Relaxed structures: IrAu8

Films of IrAu8 with (110) faces were cut to different thicknesses. Each has the bulk's composition, and bare surfaces. Indices refer to the conventional cell of the ordered crystal (I4/mmm). On the cubic axes of the simpler crystal in which Ir and Au aren't told apart, (110) is of the type {100}. The in-plane lattice was held at the bulk's, and all atoms relaxed.

The (110) surface of IrAu8 (I4/mmm), 6.1 Å film, relaxed in r2SCAN:
9
Lattice="4.116 0 0 -2.058 6.116 0 0 0 17.0215" pbc="T T F"
Au 0 0 6.536
Au 2.058 1.988 6.521
Au 0 4.128 6.521
Ir 2.058 0 8.511
Au 0 2.021 8.511
Au 2.058 4.095 8.511
Au 0 0 10.486
Au 2.058 1.988 10.501
Au 0 4.128 10.501

The (110) surface of IrAu8 (I4/mmm), 6.1 Å film, relaxed in PBEsol:
9
Lattice="4.0583 0 0 -2.0291 6.0752 0 0 0 17.0215" pbc="T T F"
Au 0 0 6.544
Au 2.029 1.99 6.528
Au 0 4.086 6.528
Ir 2.029 0 8.511
Au 0 2.004 8.511
Au 2.029 4.072 8.511
Au 0 0 10.478
Au 2.029 1.99 10.493
Au 0 4.086 10.493

The (110) surface of IrAu8 (I4/mmm), 12.2 Å film, relaxed in r2SCAN:
18
Lattice="4.116 0 0 -2.058 6.116 0 0 0 23.0968" pbc="T T F"
Au 0 0 6.502
Au 2.058 1.987 6.498
Au 0 4.129 6.498
Ir 2.058 0 8.485
Au 0 2.014 8.487
Au 2.058 4.102 8.487
Au 0 0 10.491
Au 2.058 2.016 10.512
Au 0 4.1 10.512
Au 2.058 0 12.606
Au 0 2.016 12.585
Au 2.058 4.1 12.585
Ir 0 0 14.612
Au 2.058 2.014 14.61
Au 0 4.102 14.61
Au 2.058 0 16.595
Au 0 1.987 16.599
Au 2.058 4.129 16.599

The (110) surface of IrAu8 (I4/mmm), 12.2 Å film, relaxed in PBEsol:
18
Lattice="4.0583 0 0 -2.0291 6.0752 0 0 0 23.0968" pbc="T T F"
Au 0 0 6.542
Au 2.029 1.987 6.533
Au 0 4.088 6.533
Ir 2.029 0 8.507
Au 0 2.002 8.513
Au 2.029 4.073 8.513
Au 0 0 10.505
Au 2.029 2.006 10.522
Au 0 4.069 10.522
Au 2.029 0 12.592
Au 0 2.006 12.574
Au 2.029 4.069 12.574
Ir 0 0 14.589
Au 2.029 2.002 14.584
Au 0 4.073 14.584
Au 2.029 0 16.555
Au 0 1.987 16.564
Au 2.029 4.088 16.564

The (110) surface of IrAu8 (I4/mmm), 18.2 Å film, relaxed in r2SCAN:
27
Lattice="4.116 0 0 -2.058 6.116 0 0 0 29.172" pbc="T T F"
Au 0 0 6.48
Au 2.058 2.001 6.477
Au 0 4.115 6.477
Ir 2.058 0 8.452
Au 0 2.006 8.472
Au 2.058 4.11 8.472
Au 0 0 10.478
Au 2.058 2.011 10.483
Au 0 4.105 10.483
Au 2.058 0 12.584
Au 0 2.028 12.558
Au 2.058 4.088 12.558
Ir 0 0 14.586
Au 2.058 2.009 14.586
Au 0 4.107 14.586
Au 2.058 0 16.588
Au 0 2.028 16.614
Au 2.058 4.088 16.614
Au 0 0 18.694
Au 2.058 2.011 18.689
Au 0 4.105 18.689
Ir 2.058 0 20.72
Au 0 2.006 20.7
Au 2.058 4.11 20.7
Au 0 0 22.692
Au 2.058 2.001 22.695
Au 0 4.115 22.695

The (110) surface of IrAu8 (I4/mmm), 18.2 Å film, relaxed in PBEsol:
27
Lattice="4.0583 0 0 -2.0291 6.0752 0 0 0 29.172" pbc="T T F"
Au 0 0 6.538
Au 2.029 1.996 6.53
Au 0 4.079 6.53
Ir 2.029 0 8.497
Au 0 1.997 8.515
Au 2.029 4.079 8.515
Au 0 0 10.511
Au 2.029 2.001 10.515
Au 0 4.074 10.515
Au 2.029 0 12.593
Au 0 2.016 12.57
Au 2.029 4.06 12.57
Ir 0 0 14.586
Au 2.029 1.998 14.586
Au 0 4.077 14.586
Au 2.029 0 16.579
Au 0 2.016 16.602
Au 2.029 4.06 16.602
Au 0 0 18.661
Au 2.029 2.001 18.657
Au 0 4.074 18.657
Ir 2.029 0 20.675
Au 0 1.997 20.657
Au 2.029 4.079 20.657
Au 0 0 22.634
Au 2.029 1.996 22.642
Au 0 4.079 22.642
